Relaxed structures: I41/amd Sn(100) on R-3m PdCoO2(01-12)

2 cells of Sn(100) on 2 of PdCoO2(01-12), with [010] along [2-1-10]; the film is strained by −3.5% and −3.7% in the plane and +2.5% along its normal. The learned potential PET-MAD placed the film on the substrate, for up to three pairs of terminations. DFT then relaxed up to 6 Å on each side of the interface, with the rest of the substrate held and the rest of the film rigid, and the same atoms of each slab alone.

The interface (Co10O20Pd10Sn16), relaxed in r2SCAN+rVV10:
56
Lattice="5.634 0 0 0 6.133 0 0 0 34.56" pbc="T T F"
O 1.409 2.368 6.523
O 4.226 2.368 6.523
Pd 1.411 0.484 7.094
Pd 4.228 0.484 7.094
Co 0.001 3.41 7.066
Co 2.818 3.41 7.066
O 1.41 4.635 7.51
O 4.227 4.635 7.51
O 0.001 3.045 8.869
O 2.818 3.045 8.869
Pd 0.001 1.116 9.401
Pd 2.818 1.116 9.401
Co 1.408 4.186 9.372
Co 4.225 4.186 9.372
O 0.001 5.323 9.909
O 2.818 5.323 9.909
O 1.41 3.7 11.205
O 4.227 3.7 11.205
Pd 1.409 1.773 11.734
Pd 4.226 1.773 11.734
Co 0 4.839 11.734
Co 2.817 4.839 11.734
O 1.409 5.984 12.258
O 4.226 5.983 12.264
O 2.814 4.35 13.557
O 5.633 4.347 13.554
Pd 2.821 2.411 14.068
Pd 5.631 2.411 14.067
Co 1.407 5.497 14.088
Co 4.221 5.49 14.096
O 2.821 0.502 14.622
O 5.628 0.496 14.623
O 1.388 4.989 15.894
O 4.217 4.973 15.919
Pd 1.405 3.044 16.391
Pd 4.218 3.018 16.419
Co 2.79 6.077 16.503
Co 5.623 6.119 16.467
O 1.416 1.121 17.012
O 4.216 1.079 17.042
Sn 2.301 4.759 18.828
Sn 5.103 3.762 18.882
Sn 1.92 1.727 19.144
Sn 4.76 0.683 19.185
Sn 2.119 5.222 21.886
Sn 4.931 3.372 21.976
Sn 4.932 0.289 22.156
Sn 2.109 2.163 22.161
Sn 4.93 0.612 25.088
Sn 2.112 1.878 25.083
Sn 4.93 3.679 25.088
Sn 2.112 4.944 25.083
Sn 4.927 0.318 28.073
Sn 2.109 2.182 28.065
Sn 4.927 3.385 28.073
Sn 2.109 5.249 28.065

The strained slab of I41/amd Sn(100) alone (Sn16), relaxed in r2SCAN+rVV10:
16
Lattice="5.634 0 0 0 6.133 0 0 0 22.4" pbc="T T F"
Sn 4.856 0.332 6.768
Sn 2.039 2.146 6.754
Sn 4.856 3.399 6.777
Sn 2.039 5.212 6.772
Sn 4.854 0.519 9.702
Sn 2.038 1.96 9.691
Sn 4.854 3.585 9.708
Sn 2.038 5.027 9.704
Sn 4.853 0.605 12.704
Sn 2.034 1.87 12.699
Sn 4.853 3.672 12.704
Sn 2.034 4.937 12.699
Sn 4.85 0.311 15.688
Sn 2.032 2.175 15.681
Sn 4.85 3.378 15.688
Sn 2.032 5.242 15.681
